Relaxed structures from a DFT study of C at the Σ7 (21-30)[0001] symmetric tilt grain boundary in hcp Ru

They can include metastable forms and reference structures, such as a clean host or a free molecule. Learned potentials proposed many of the starting structures, and made any amorphous part.

A slab (CRu108, net moment 4.6 μB), relaxed in r2SCAN with the first 16 atoms held:
109
Lattice="4.2623 7.1544 0 -4.2623 7.1544 0 0 0 36.46" pbc="T T F"
Ru 1.067 2.347 16.278
Ru 1.067 9.502 16.278
Ru -1.064 6.462 17.182
Ru 3.198 6.462 17.182
Ru 1.067 4.999 17.436
Ru 1.067 12.153 17.436
Ru -1.064 8.826 17.639
Ru 3.198 8.826 17.639
Ru 1.067 2.718 18.807
Ru -1.064 4.32 18.838
Ru 1.067 9.873 18.807
Ru -1.064 11.473 18.838
Ru -3.195 7.293 19.244
Ru 1.067 7.293 19.244
Ru -1.064 8.841 20.022
Ru 3.198 8.842 20.022
C -1.064 9.714 6.153
Ru -1.064 4.383 6.515
Ru -1.064 11.645 6.497
Ru 1.17 2.832 6.702
Ru 0.964 9.986 6.702
Ru -1.064 6.91 7.316
Ru 3.198 6.995 7.31
Ru -3.208 5.438 7.564
Ru 1.08 5.438 7.564
Ru -1.064 2.347 8.112
Ru -1.064 9.451 8.194
Ru -3.21 7.993 8.453
Ru 1.082 7.993 8.452
Ru -1.064 4.929 9.006
Ru -1.064 12.105 9.036
Ru 1.066 3.406 9.295
Ru 1.068 10.56 9.295
Ru -1.064 7.461 9.894
Ru 3.198 7.467 9.904
Ru -3.193 5.945 10.212
Ru 1.065 5.945 10.212
Ru -1.064 2.877 10.789
Ru -1.064 10.04 10.81
Ru -3.197 8.494 11.066
Ru 1.069 8.494 11.066
Ru -1.064 5.434 11.72
Ru 3.198 5.439 11.724
Ru 1.067 3.907 11.992
Ru 1.067 11.062 11.992
Ru -1.064 7.975 12.538
Ru 3.198 7.98 12.537
Ru -3.195 6.454 12.91
Ru 1.066 6.454 12.91
Ru -1.064 3.384 13.446
Ru -1.064 10.54 13.451
Ru 1.067 1.852 13.684
Ru 1.067 9.006 13.684
Ru -1.064 5.927 14.386
Ru 3.198 5.928 14.388
Ru 1.066 4.401 14.678
Ru 1.068 11.556 14.678
Ru -1.064 8.487 15.118
Ru 3.198 8.487 15.117
Ru -3.195 6.969 15.549
Ru 1.066 6.969 15.549
Ru -1.064 3.915 16.168
Ru -1.064 11.07 16.167
Ru 1.067 4.814 20.315
Ru 1.067 11.969 20.315
Ru -1.064 6.302 20.596
Ru 3.198 6.302 20.596
Ru 1.067 2.236 21.374
Ru 1.067 9.39 21.374
Ru -1.064 3.785 21.547
Ru -1.064 10.939 21.547
Ru -3.196 6.845 22.091
Ru 1.067 6.845 22.091
Ru -1.064 8.362 22.531
Ru 3.198 8.362 22.531
Ru 1.067 4.296 23.026
Ru 1.067 11.45 23.026
Ru -1.064 5.835 23.304
Ru 3.198 5.834 23.304
Ru -3.195 8.877 23.977
Ru 1.067 8.877 23.977
Ru -1.064 3.266 24.227
Ru -1.064 10.42 24.227
Ru -3.195 6.338 24.779
Ru 1.067 6.338 24.779
Ru -1.064 7.86 25.15
Ru 3.198 7.86 25.15
Ru 1.067 3.783 25.695
Ru 1.067 10.938 25.695
Ru -1.064 5.309 25.961
Ru -1.064 12.463 25.961
Ru -3.195 8.409 26.614
Ru 1.067 8.409 26.614
Ru -1.064 2.784 26.908
Ru -1.064 9.939 26.908
Ru -3.196 5.825 27.438
Ru 1.067 5.825 27.438
Ru -1.064 7.339 27.794
Ru 3.198 7.34 27.794
Ru 1.067 3.287 28.35
Ru 1.067 10.441 28.35
Ru -1.064 4.813 28.642
Ru -1.064 11.967 28.643
Ru -3.195 7.731 29.193
Ru 1.067 7.731 29.193
Ru -1.064 2.219 29.443
Ru -1.064 9.373 29.443
Ru -3.195 5.501 29.959
Ru 1.067 5.501 29.959

A slab (CRu107, net moment 6.2 μB), relaxed in r2SCAN with the first 16 atoms held:
108
Lattice="4.2623 7.1544 0 -4.2623 7.1544 0 0 0 36.46" pbc="T T F"
Ru 1.067 2.347 16.278
Ru 1.067 9.502 16.278
Ru -1.064 6.462 17.182
Ru 3.198 6.462 17.182
Ru 1.067 4.999 17.436
Ru 1.067 12.153 17.436
Ru -1.064 8.826 17.639
Ru 3.198 8.826 17.639
Ru 1.067 2.718 18.807
Ru -1.064 4.32 18.838
Ru 1.067 9.873 18.807
Ru -1.064 11.473 18.838
Ru -3.195 7.293 19.244
Ru 1.067 7.293 19.244
Ru -1.064 8.841 20.022
Ru 3.198 8.842 20.022
Ru -1.064 4.443 6.503
Ru -1.064 11.597 6.503
Ru 1.067 2.882 6.757
Ru 1.067 10.037 6.757
Ru -1.064 6.93 7.323
Ru 3.198 6.93 7.323
Ru -3.195 5.443 7.581
Ru 1.067 5.443 7.581
Ru -1.064 2.341 8.143
Ru -1.064 9.495 8.143
Ru -3.195 8.003 8.432
Ru 1.067 8.003 8.432
Ru -1.064 4.934 9.028
Ru -1.064 12.088 9.028
Ru 1.067 3.41 9.303
Ru 1.067 10.565 9.303
Ru -1.064 7.469 9.898
Ru 3.198 7.469 9.898
Ru -3.195 5.951 10.221
Ru 1.067 5.951 10.221
Ru -1.064 2.875 10.799
Ru -1.064 10.03 10.799
Ru -3.195 8.494 11.066
Ru 1.067 8.494 11.066
Ru -1.064 5.438 11.723
Ru 3.198 5.438 11.723
Ru 1.067 3.908 11.99
Ru 1.067 11.062 11.99
Ru -1.064 7.979 12.538
Ru 3.198 7.979 12.538
Ru -3.195 6.455 12.91
Ru 1.067 6.455 12.91
Ru -1.064 3.386 13.449
Ru -1.064 10.541 13.449
Ru 1.067 1.853 13.683
Ru 1.067 9.008 13.683
Ru -1.064 5.928 14.39
Ru 3.198 5.928 14.39
Ru 1.067 4.403 14.683
Ru 1.067 11.557 14.683
Ru -1.064 8.488 15.116
Ru 3.198 8.488 15.116
Ru -3.195 6.971 15.552
Ru 1.067 6.971 15.552
Ru -1.064 3.916 16.167
Ru -1.064 11.07 16.167
Ru 1.067 4.817 20.314
Ru 1.067 11.968 20.317
Ru -1.065 6.303 20.593
Ru 3.198 6.303 20.593
Ru 1.067 2.234 21.373
Ru 1.067 9.392 21.377
Ru -1.064 3.786 21.55
Ru -1.065 10.94 21.55
Ru -3.196 6.848 22.094
Ru 1.067 6.841 22.089
Ru -1.063 8.363 22.531
Ru 3.197 8.363 22.53
Ru 1.067 4.292 23.035
Ru 1.067 11.448 23.032
Ru -1.07 5.833 23.3
Ru 3.203 5.833 23.3
Ru -3.196 8.876 23.973
Ru 1.067 8.885 23.985
Ru -1.067 3.263 24.233
Ru -1.062 10.417 24.233
Ru 1.067 6.345 24.735
Ru -3.196 6.345 24.784
Ru -1.066 7.872 25.155
Ru 3.199 7.872 25.156
Ru 1.067 3.768 25.697
Ru 1.067 10.932 25.707
Ru -1.067 5.307 25.95
Ru -1.062 12.461 25.949
Ru -3.196 8.417 26.629
Ru 1.067 8.404 26.662
Ru -1.056 2.797 26.935
Ru -1.073 9.952 26.935
Ru 1.066 5.844 27.314
Ru -3.196 5.825 27.457
Ru -1.068 7.35 27.763
Ru 3.202 7.349 27.763
Ru 1.067 10.477 28.367
Ru 1.067 3.278 28.463
Ru -0.995 4.861 28.705
Ru -1.135 12.016 28.706
C 1.067 5.357 29.241
Ru -3.196 7.746 29.197
Ru 1.067 7.453 29.26
Ru -1.155 2.162 29.423
Ru -0.974 9.317 29.423
Ru -3.196 5.497 29.95

A slab (CRu108, net moment 6.1 μB), relaxed in r2SCAN with the first 16 atoms held:
109
Lattice="4.2623 7.1544 0 -4.2623 7.1544 0 0 0 36.46" pbc="T T F"
Ru 1.067 2.347 16.278
Ru 1.067 9.502 16.278
Ru -1.064 6.462 17.182
Ru 3.198 6.462 17.182
Ru 1.067 4.999 17.436
Ru 1.067 12.153 17.436
Ru -1.064 8.826 17.639
Ru 3.198 8.826 17.639
Ru 1.067 2.718 18.807
Ru -1.064 4.32 18.838
Ru 1.067 9.873 18.807
Ru -1.064 11.473 18.838
Ru -3.195 7.293 19.244
Ru 1.067 7.293 19.244
Ru -1.064 8.841 20.022
Ru 3.198 8.842 20.022
Ru -1.213 4.359 6.508
Ru -0.916 11.513 6.508
C 1.067 7.527 6.645
Ru 1.067 9.665 6.652
Ru 1.067 2.884 6.753
Ru -0.941 6.984 7.256
Ru 3.075 6.984 7.256
Ru 1.067 5.378 7.446
Ru -3.195 5.52 7.574
Ru -1.057 2.352 8.16
Ru -1.072 9.507 8.16
Ru -3.195 7.986 8.403
Ru 1.067 8.005 8.568
Ru -1.058 4.95 8.992
Ru -1.07 12.104 8.992
Ru 1.067 3.406 9.292
Ru 1.067 10.566 9.274
Ru -1.069 7.461 9.91
Ru 3.203 7.461 9.91
Ru -3.195 5.937 10.201
Ru 1.067 5.931 10.226
Ru -1.063 2.881 10.785
Ru -1.066 10.036 10.785
Ru -3.195 8.493 11.059
Ru 1.067 8.499 11.124
Ru -1.068 5.435 11.709
Ru 3.202 5.435 11.709
Ru 1.067 3.901 11.987
Ru 1.067 11.062 11.978
Ru -1.071 7.977 12.543
Ru 3.204 7.977 12.543
Ru -3.195 6.453 12.904
Ru 1.067 6.453 12.897
Ru -1.062 3.387 13.451
Ru -1.066 10.541 13.451
Ru 1.067 1.853 13.68
Ru 1.067 9.008 13.689
Ru -1.063 5.927 14.383
Ru 3.197 5.926 14.382
Ru 1.067 4.402 14.683
Ru 1.067 11.557 14.679
Ru -1.064 8.488 15.117
Ru 3.198 8.488 15.117
Ru -3.195 6.968 15.547
Ru 1.067 6.969 15.552
Ru -1.065 3.915 16.164
Ru -1.063 11.069 16.164
Ru 1.067 4.814 20.316
Ru 1.067 11.969 20.316
Ru -1.064 6.302 20.596
Ru 3.198 6.302 20.596
Ru 1.067 2.235 21.374
Ru 1.067 9.39 21.374
Ru -1.064 3.785 21.547
Ru -1.064 10.939 21.547
Ru -3.196 6.845 22.091
Ru 1.067 6.845 22.091
Ru -1.064 8.362 22.53
Ru 3.198 8.362 22.53
Ru 1.067 4.296 23.026
Ru 1.067 11.45 23.026
Ru -1.064 5.835 23.304
Ru 3.198 5.835 23.304
Ru -3.195 8.877 23.977
Ru 1.067 8.877 23.977
Ru -1.064 3.266 24.227
Ru -1.064 10.42 24.227
Ru -3.195 6.338 24.779
Ru 1.067 6.338 24.779
Ru -1.064 7.86 25.15
Ru 3.198 7.86 25.15
Ru 1.067 3.783 25.695
Ru 1.067 10.938 25.695
Ru -1.064 5.309 25.961
Ru -1.064 12.463 25.961
Ru -3.195 8.409 26.614
Ru 1.067 8.409 26.614
Ru -1.064 2.785 26.908
Ru -1.064 9.939 26.908
Ru -3.195 5.826 27.437
Ru 1.067 5.825 27.437
Ru -1.064 7.34 27.794
Ru 3.198 7.34 27.794
Ru 1.067 3.287 28.35
Ru 1.067 10.441 28.35
Ru -1.064 4.813 28.643
Ru -1.064 11.968 28.643
Ru -3.196 7.731 29.193
Ru 1.067 7.731 29.193
Ru -1.064 2.219 29.443
Ru -1.064 9.374 29.443
Ru -3.195 5.501 29.958
Ru 1.067 5.501 29.958

A slab (CRu107, net moment 3.5 μB), relaxed in r2SCAN with the first 16 atoms held:
108
Lattice="4.2623 7.1544 0 -4.2623 7.1544 0 0 0 36.46" pbc="T T F"
Ru 1.067 2.347 16.278
Ru 1.067 9.502 16.278
Ru -1.064 6.462 17.182
Ru 3.198 6.462 17.182
Ru 1.067 4.999 17.436
Ru 1.067 12.153 17.436
Ru -1.064 8.826 17.639
Ru 3.198 8.826 17.639
Ru 1.067 2.718 18.807
Ru -1.064 4.32 18.838
Ru 1.067 9.873 18.807
Ru -1.064 11.473 18.838
Ru -3.195 7.293 19.244
Ru 1.067 7.293 19.244
Ru -1.064 8.841 20.022
Ru 3.198 8.842 20.022
Ru -1.064 4.443 6.503
Ru -1.064 11.597 6.503
Ru 1.067 2.883 6.757
Ru 1.067 10.037 6.757
Ru -1.064 6.93 7.323
Ru 3.198 6.93 7.323
Ru -3.196 5.443 7.581
Ru 1.067 5.443 7.581
Ru -1.064 2.341 8.143
Ru -1.064 9.496 8.143
Ru -3.196 8.004 8.432
Ru 1.067 8.004 8.432
Ru -1.064 4.934 9.028
Ru -1.064 12.088 9.028
Ru 1.067 3.41 9.303
Ru 1.067 10.565 9.304
Ru -1.064 7.469 9.899
Ru 3.198 7.469 9.899
Ru -3.195 5.951 10.221
Ru 1.067 5.951 10.221
Ru -1.064 2.876 10.799
Ru -1.064 10.03 10.799
Ru -3.195 8.494 11.066
Ru 1.067 8.494 11.066
Ru -1.064 5.438 11.723
Ru 3.198 5.438 11.723
Ru 1.067 3.908 11.99
Ru 1.067 11.062 11.99
Ru -1.064 7.978 12.538
Ru 3.198 7.979 12.538
Ru -3.195 6.455 12.91
Ru 1.067 6.455 12.91
Ru -1.064 3.386 13.449
Ru -1.064 10.541 13.449
Ru 1.067 1.854 13.683
Ru 1.067 9.008 13.683
Ru -1.064 5.929 14.391
Ru 3.198 5.928 14.391
Ru 1.067 4.403 14.684
Ru 1.067 11.557 14.683
Ru -1.064 8.489 15.116
Ru 3.198 8.488 15.116
Ru -3.196 6.971 15.552
Ru 1.067 6.971 15.552
Ru -1.064 3.916 16.168
Ru -1.064 11.07 16.168
Ru 1.068 4.814 20.317
Ru 1.066 11.97 20.318
Ru -1.064 6.302 20.595
Ru 3.198 6.301 20.596
Ru 1.067 2.238 21.374
Ru 1.066 9.391 21.373
Ru -1.064 3.786 21.546
Ru -1.065 10.938 21.55
Ru -3.194 6.845 22.088
Ru 1.066 6.845 22.089
Ru -1.066 8.364 22.533
Ru 3.201 8.364 22.529
Ru 1.067 4.295 23.027
Ru 1.064 11.447 23.026
Ru -1.065 5.833 23.302
Ru 3.2 5.836 23.305
Ru -3.195 8.879 23.985
Ru 1.069 8.877 23.971
Ru -1.068 3.265 24.228
Ru -1.066 10.416 24.247
Ru -3.194 6.345 24.785
Ru 1.07 6.337 24.776
Ru -1.057 7.855 25.146
Ru 3.194 7.867 25.132
Ru 1.06 3.793 25.695
Ru 1.063 10.941 25.697
Ru -1.07 5.314 25.974
Ru -1.069 12.449 25.97
Ru -3.214 8.399 26.596
Ru 1.08 8.414 26.597
Ru -1.078 2.798 26.921
Ru -1.046 9.939 26.886
Ru -3.181 5.822 27.432
Ru 1.04 5.813 27.431
Ru -1.032 7.335 27.819
Ru 3.178 7.301 27.752
Ru 1.077 3.324 28.374
Ru 1.079 10.43 28.35
C -2.035 8.906 28.503
Ru -1.047 12.016 28.647
Ru -1.08 4.803 28.659
Ru 1.204 7.726 29.178
Ru -3.38 7.703 29.26
Ru -1.172 2.216 29.448
Ru 1.093 5.485 29.946
Ru 1.02 12.585 29.951

A slab (Ru107, net moment 3.5 μB), relaxed in r2SCAN with the first 16 atoms held:
107
Lattice="4.2623 7.1544 0 -4.2623 7.1544 0 0 0 36.46" pbc="T T F"
Ru 1.067 2.347 16.278
Ru 1.066 9.502 16.278
Ru -1.065 6.462 17.183
Ru 3.198 6.462 17.183
Ru 1.066 4.999 17.436
Ru 1.067 12.153 17.436
Ru -1.065 8.826 17.639
Ru 3.198 8.826 17.639
Ru 1.066 2.719 18.807
Ru -1.065 4.319 18.838
Ru 1.066 9.873 18.807
Ru -1.065 11.474 18.838
Ru -3.196 7.293 19.244
Ru 1.066 7.293 19.244
Ru -1.065 8.842 20.022
Ru 3.198 8.842 20.022
Ru -1.065 4.442 6.503
Ru -1.065 11.597 6.503
Ru 1.066 2.882 6.757
Ru 1.066 10.037 6.757
Ru -1.065 6.93 7.323
Ru 3.198 6.93 7.323
Ru -3.196 5.443 7.581
Ru 1.066 5.443 7.581
Ru -1.065 2.341 8.143
Ru -1.065 9.495 8.142
Ru -3.196 8.003 8.432
Ru 1.066 8.003 8.432
Ru -1.065 4.934 9.028
Ru -1.065 12.088 9.028
Ru 1.066 3.41 9.304
Ru 1.066 10.565 9.304
Ru -1.065 7.469 9.898
Ru 3.198 7.469 9.899
Ru -3.196 5.951 10.221
Ru 1.066 5.951 10.221
Ru -1.065 2.875 10.799
Ru -1.065 10.03 10.799
Ru -3.196 8.494 11.066
Ru 1.066 8.494 11.066
Ru -1.065 5.438 11.723
Ru 3.198 5.438 11.723
Ru 1.066 3.908 11.99
Ru 1.066 11.062 11.99
Ru -1.065 7.978 12.538
Ru 3.198 7.978 12.538
Ru -3.196 6.455 12.911
Ru 1.066 6.455 12.911
Ru -1.065 3.386 13.449
Ru -1.065 10.541 13.449
Ru 1.067 1.854 13.683
Ru 1.066 9.008 13.683
Ru -1.065 5.928 14.391
Ru 3.198 5.928 14.39
Ru 1.066 4.403 14.684
Ru 1.067 11.557 14.684
Ru -1.065 8.488 15.116
Ru 3.198 8.488 15.116
Ru -3.196 6.971 15.552
Ru 1.067 6.971 15.552
Ru -1.065 3.916 16.168
Ru -1.065 11.071 16.168
Ru 1.067 4.815 20.318
Ru 1.066 11.969 20.318
Ru -1.065 6.302 20.596
Ru 3.198 6.301 20.598
Ru 1.067 2.236 21.373
Ru 1.066 9.39 21.373
Ru -1.065 3.786 21.546
Ru -1.065 10.938 21.55
Ru -3.194 6.845 22.09
Ru 1.065 6.845 22.09
Ru -1.065 8.364 22.53
Ru 3.198 8.362 22.529
Ru 1.067 4.292 23.031
Ru 1.065 11.447 23.031
Ru -1.065 5.832 23.299
Ru 3.198 5.833 23.299
Ru -3.198 8.877 23.974
Ru 1.069 8.877 23.974
Ru -1.065 3.265 24.23
Ru -1.065 10.411 24.252
Ru -3.199 6.337 24.769
Ru 1.069 6.337 24.769
Ru -1.065 7.862 25.149
Ru 3.198 7.861 25.141
Ru 1.067 3.784 25.702
Ru 1.065 10.938 25.702
Ru -1.065 5.323 25.981
Ru -1.065 12.466 25.96
Ru -3.192 8.411 26.609
Ru 1.062 8.411 26.609
Ru -1.065 2.786 26.915
Ru -1.065 9.928 26.912
Ru -3.177 5.825 27.421
Ru 1.047 5.825 27.421
Ru 3.197 7.312 27.785
Ru -1.065 7.353 27.772
Ru 1.056 3.253 28.355
Ru 1.076 10.408 28.355
Ru -1.065 11.972 28.621
Ru -1.065 4.804 28.655
Ru -3.282 7.735 29.152
Ru 1.152 7.735 29.152
Ru -1.065 2.219 29.435
Ru -3.214 5.481 29.927
Ru 1.085 5.481 29.927

A slab (CRu107, net moment 6.8 μB), relaxed in r2SCAN with the first 16 atoms held:
108
Lattice="4.2623 7.1544 0 -4.2623 7.1544 0 0 0 36.46" pbc="T T F"
Ru 1.067 2.347 16.278
Ru 1.067 9.502 16.278
Ru -1.064 6.462 17.182
Ru 3.198 6.462 17.182
Ru 1.067 4.999 17.436
Ru 1.067 12.153 17.436
Ru -1.064 8.826 17.639
Ru 3.198 8.826 17.639
Ru 1.067 2.718 18.807
Ru -1.064 4.32 18.838
Ru 1.067 9.873 18.807
Ru -1.064 11.473 18.838
Ru -3.195 7.293 19.244
Ru 1.067 7.293 19.244
Ru -1.064 8.841 20.022
Ru 3.198 8.842 20.022
Ru -1.064 4.442 6.503
Ru -1.064 11.597 6.503
Ru 1.067 2.882 6.757
Ru 1.067 10.037 6.757
Ru -1.064 6.93 7.323
Ru 3.198 6.93 7.323
Ru -3.195 5.443 7.581
Ru 1.067 5.443 7.581
Ru -1.064 2.341 8.143
Ru -1.064 9.495 8.142
Ru -3.195 8.003 8.432
Ru 1.067 8.003 8.432
Ru -1.064 4.934 9.028
Ru -1.064 12.088 9.028
Ru 1.067 3.41 9.303
Ru 1.067 10.564 9.303
Ru -1.064 7.469 9.899
Ru 3.198 7.469 9.899
Ru -3.195 5.951 10.221
Ru 1.067 5.951 10.221
Ru -1.064 2.875 10.799
Ru -1.064 10.03 10.799
Ru -3.195 8.494 11.066
Ru 1.067 8.494 11.066
Ru -1.064 5.438 11.723
Ru 3.198 5.438 11.723
Ru 1.067 3.908 11.99
Ru 1.067 11.062 11.991
Ru -1.064 7.978 12.538
Ru 3.198 7.978 12.538
Ru -3.195 6.455 12.91
Ru 1.067 6.455 12.911
Ru -1.064 3.386 13.449
Ru -1.064 10.541 13.449
Ru 1.067 1.853 13.683
Ru 1.067 9.008 13.683
Ru -1.064 5.928 14.39
Ru 3.198 5.928 14.39
Ru 1.067 4.403 14.683
Ru 1.067 11.557 14.683
Ru -1.064 8.488 15.116
Ru 3.198 8.488 15.116
Ru -3.195 6.971 15.552
Ru 1.067 6.971 15.552
Ru -1.064 3.916 16.168
Ru -1.064 11.07 16.168
Ru 1.067 4.815 20.317
Ru 1.067 11.97 20.317
Ru -1.064 6.303 20.599
Ru 3.197 6.303 20.602
Ru 1.067 2.236 21.372
Ru 1.067 9.389 21.375
Ru -1.064 3.786 21.543
Ru -1.064 10.94 21.543
Ru -3.196 6.845 22.099
Ru 1.065 6.848 22.098
Ru -1.066 8.361 22.535
Ru 3.2 8.36 22.532
Ru 1.067 4.294 23.023
Ru 1.066 11.448 23.022
Ru -1.066 5.832 23.299
Ru 3.199 5.833 23.299
Ru -3.196 8.881 23.977
Ru 1.067 8.88 23.977
Ru -1.063 3.266 24.222
Ru -1.065 10.42 24.223
Ru -3.197 6.33 24.796
Ru 1.062 6.335 24.787
Ru 3.198 7.855 25.145
Ru -1.063 7.86 25.153
Ru 1.077 3.785 25.699
Ru 1.065 10.94 25.689
Ru -1.069 5.312 25.963
Ru -1.073 12.472 25.976
Ru -3.181 8.389 26.631
Ru 1.067 8.396 26.627
Ru -1.08 2.771 26.88
Ru -1.057 9.928 26.895
Ru 1.053 5.839 27.455
Ru -3.178 5.853 27.458
Ru -1.047 7.334 27.807
Ru 3.191 7.34 27.775
Ru 1.082 10.467 28.307
Ru 1.05 3.232 28.363
Ru -1.073 4.785 28.585
Ru -1.035 11.991 28.608
Ru -3.211 7.831 29.162
Ru 1.088 7.713 29.256
Ru -1.142 2.246 29.422
Ru -0.945 9.452 29.457
C 2.18 3.846 30.006
Ru 0.914 5.348 29.999

A slab (CRu108, net moment 4.6 μB), relaxed in r2SCAN with the first 16 atoms held:
109
Lattice="4.2623 7.1544 0 -4.2623 7.1544 0 0 0 36.46" pbc="T T F"
Ru 1.067 2.347 16.278
Ru 1.067 9.502 16.278
Ru -1.064 6.462 17.182
Ru 3.198 6.462 17.182
Ru 1.067 4.999 17.436
Ru 1.067 12.153 17.436
Ru -1.064 8.826 17.639
Ru 3.198 8.826 17.639
Ru 1.067 2.718 18.807
Ru -1.064 4.32 18.838
Ru 1.067 9.873 18.807
Ru -1.064 11.473 18.838
Ru -3.195 7.293 19.244
Ru 1.067 7.293 19.244
Ru -1.064 8.841 20.022
Ru 3.198 8.842 20.022
Ru -1.064 4.442 6.503
Ru -1.064 11.597 6.503
Ru 1.067 2.882 6.757
Ru 1.067 10.037 6.757
Ru -1.064 6.93 7.323
Ru 3.198 6.93 7.323
Ru -3.195 5.443 7.581
Ru 1.067 5.443 7.581
Ru -1.064 2.341 8.142
Ru -1.064 9.495 8.142
Ru -3.195 8.003 8.432
Ru 1.067 8.003 8.432
Ru -1.064 4.934 9.028
Ru -1.064 12.088 9.028
Ru 1.067 3.41 9.303
Ru 1.067 10.564 9.303
Ru -1.064 7.469 9.899
Ru 3.198 7.469 9.899
Ru -3.195 5.951 10.221
Ru 1.067 5.951 10.221
Ru -1.064 2.875 10.799
Ru -1.064 10.03 10.799
Ru -3.195 8.494 11.066
Ru 1.067 8.494 11.066
Ru -1.064 5.438 11.723
Ru 3.198 5.438 11.723
Ru 1.067 3.908 11.99
Ru 1.067 11.062 11.99
Ru -1.064 7.978 12.538
Ru 3.198 7.978 12.538
Ru -3.195 6.455 12.91
Ru 1.067 6.455 12.91
Ru -1.064 3.386 13.449
Ru -1.064 10.541 13.449
Ru 1.067 1.853 13.683
Ru 1.067 9.008 13.683
Ru -1.064 5.928 14.391
Ru 3.198 5.928 14.39
Ru 1.067 4.403 14.683
Ru 1.067 11.557 14.683
Ru -1.064 8.488 15.116
Ru 3.198 8.488 15.116
Ru -3.195 6.971 15.552
Ru 1.067 6.971 15.552
Ru -1.064 3.915 16.167
Ru -1.064 11.07 16.167
Ru 1.067 4.814 20.319
Ru 1.067 11.97 20.318
Ru -1.064 6.303 20.601
Ru 3.198 6.303 20.6
Ru 1.067 2.236 21.375
Ru 1.067 9.39 21.374
Ru -1.064 3.785 21.546
Ru -1.064 10.939 21.545
Ru -3.195 6.846 22.093
Ru 1.067 6.848 22.096
Ru -1.064 8.362 22.533
Ru 3.197 8.363 22.532
Ru 1.066 4.297 23.02
Ru 1.066 11.45 23.025
Ru -1.061 5.833 23.305
Ru 3.193 5.835 23.302
Ru -3.195 8.881 23.977
Ru 1.067 8.883 23.973
Ru -1.066 3.269 24.227
Ru -1.065 10.424 24.228
Ru -3.196 6.332 24.777
Ru 1.065 6.334 24.799
Ru 3.197 7.861 25.146
Ru -1.058 7.858 25.151
Ru 1.062 3.786 25.691
Ru 1.068 10.942 25.699
Ru -1.068 5.315 25.977
Ru -1.066 12.474 25.966
Ru -3.191 8.395 26.599
Ru 1.071 8.396 26.62
Ru -1.06 2.772 26.908
Ru -1.063 9.91 26.9
Ru -3.199 5.841 27.431
Ru 1.093 5.84 27.47
Ru -1.085 7.362 27.793
Ru 3.215 7.359 27.785
Ru 1.069 3.294 28.292
Ru 1.065 10.416 28.362
Ru -1.024 11.943 28.605
Ru -1.109 4.785 28.689
Ru -3.221 7.754 29.213
Ru 1.092 7.901 29.18
Ru -0.998 2.271 29.476
C -0.11 6.406 29.494
Ru -1.139 9.463 29.477
Ru 0.978 12.658 29.977
Ru 1.158 5.116 30.067

A slab (CRu108, net moment 4.5 μB), relaxed in r2SCAN with the first 16 atoms held:
109
Lattice="4.2623 7.1544 0 -4.2623 7.1544 0 0 0 36.46" pbc="T T F"
Ru 1.067 2.347 16.278
Ru 1.067 9.502 16.278
Ru -1.064 6.462 17.182
Ru 3.198 6.462 17.182
Ru 1.067 4.999 17.436
Ru 1.067 12.153 17.436
Ru -1.064 8.826 17.639
Ru 3.198 8.826 17.639
Ru 1.067 2.718 18.807
Ru -1.064 4.32 18.838
Ru 1.067 9.873 18.807
Ru -1.064 11.473 18.838
Ru -3.195 7.293 19.244
Ru 1.067 7.293 19.244
Ru -1.064 8.841 20.022
Ru 3.198 8.842 20.022
C 1.066 4.379 6.007
Ru -0.927 4.382 6.493
Ru -1.203 11.536 6.493
Ru 1.067 2.538 6.632
Ru 1.067 10.088 6.746
Ru -1.116 6.974 7.314
Ru 3.249 6.974 7.314
Ru -3.196 5.397 7.541
Ru 1.067 5.613 7.622
Ru -1.045 2.329 8.127
Ru -1.084 9.483 8.127
Ru 1.067 8.045 8.42
Ru -3.196 7.973 8.515
Ru -1.053 4.945 9.017
Ru -1.075 12.099 9.017
Ru 1.067 3.399 9.293
Ru 1.067 10.578 9.278
Ru -1.06 7.46 9.912
Ru 3.194 7.46 9.912
Ru -3.196 5.932 10.213
Ru 1.067 5.933 10.239
Ru -1.069 2.876 10.789
Ru -1.059 10.031 10.789
Ru -3.196 8.49 11.074
Ru 1.067 8.499 11.065
Ru -1.067 5.435 11.722
Ru 3.201 5.435 11.722
Ru 1.067 3.903 11.975
Ru 1.067 11.055 11.988
Ru -1.064 7.979 12.539
Ru 3.197 7.979 12.539
Ru -3.195 6.455 12.907
Ru 1.067 6.455 12.911
Ru -1.063 3.384 13.447
Ru -1.066 10.538 13.447
Ru 1.067 1.853 13.688
Ru 1.067 9.007 13.683
Ru -1.065 5.926 14.386
Ru 3.198 5.926 14.386
Ru 1.067 4.402 14.679
Ru 1.067 11.554 14.68
Ru -1.064 8.486 15.119
Ru 3.198 8.486 15.119
Ru -3.195 6.969 15.552
Ru 1.067 6.97 15.553
Ru -1.064 3.915 16.164
Ru -1.064 11.07 16.164
Ru 1.067 4.814 20.316
Ru 1.067 11.969 20.316
Ru -1.064 6.302 20.596
Ru 3.198 6.302 20.596
Ru 1.067 2.236 21.374
Ru 1.067 9.39 21.374
Ru -1.064 3.785 21.546
Ru -1.064 10.939 21.546
Ru -3.195 6.845 22.092
Ru 1.067 6.845 22.091
Ru -1.064 8.362 22.531
Ru 3.198 8.362 22.53
Ru 1.067 4.296 23.026
Ru 1.067 11.45 23.026
Ru -1.064 5.835 23.304
Ru 3.198 5.835 23.304
Ru -3.195 8.877 23.977
Ru 1.067 8.877 23.977
Ru -1.064 3.266 24.227
Ru -1.064 10.42 24.227
Ru -3.195 6.338 24.779
Ru 1.067 6.338 24.779
Ru -1.064 7.86 25.15
Ru 3.198 7.86 25.15
Ru 1.067 3.783 25.695
Ru 1.067 10.938 25.695
Ru -1.064 5.309 25.961
Ru -1.064 12.463 25.961
Ru -3.195 8.409 26.614
Ru 1.067 8.409 26.614
Ru -1.064 2.785 26.908
Ru -1.064 9.939 26.908
Ru -3.195 5.826 27.437
Ru 1.067 5.826 27.437
Ru -1.064 7.34 27.794
Ru 3.198 7.34 27.794
Ru 1.067 3.287 28.35
Ru 1.067 10.441 28.35
Ru -1.064 4.813 28.643
Ru -1.064 11.967 28.643
Ru -3.195 7.732 29.193
Ru 1.067 7.731 29.193
Ru -1.064 2.219 29.443
Ru -1.064 9.374 29.443
Ru -3.196 5.501 29.959
Ru 1.067 5.501 29.959
